Relaxed structures from a DFT study of Hf3P (P42/n)

They can include metastable forms and reference structures, such as a clean host or a free molecule. Learned potentials proposed many of the starting structures, and made any amorphous part.

A crystal (Hf3P), relaxed in rev-vdW-DF2:
{"group": "P4_2/n", "origin": 2, "cell": {"a": 10.658, "c": 5.287}, "sites": [["Hf", "8g", 0.0344, 0.9309, 0.7613], ["Hf", "8g", 0.1117, 0.2771, 0.9705], ["Hf", "8g", 0.1429, 0.8344, 0.2821], ["P", "8g", 0.0444, 0.2902, 0.464]]}
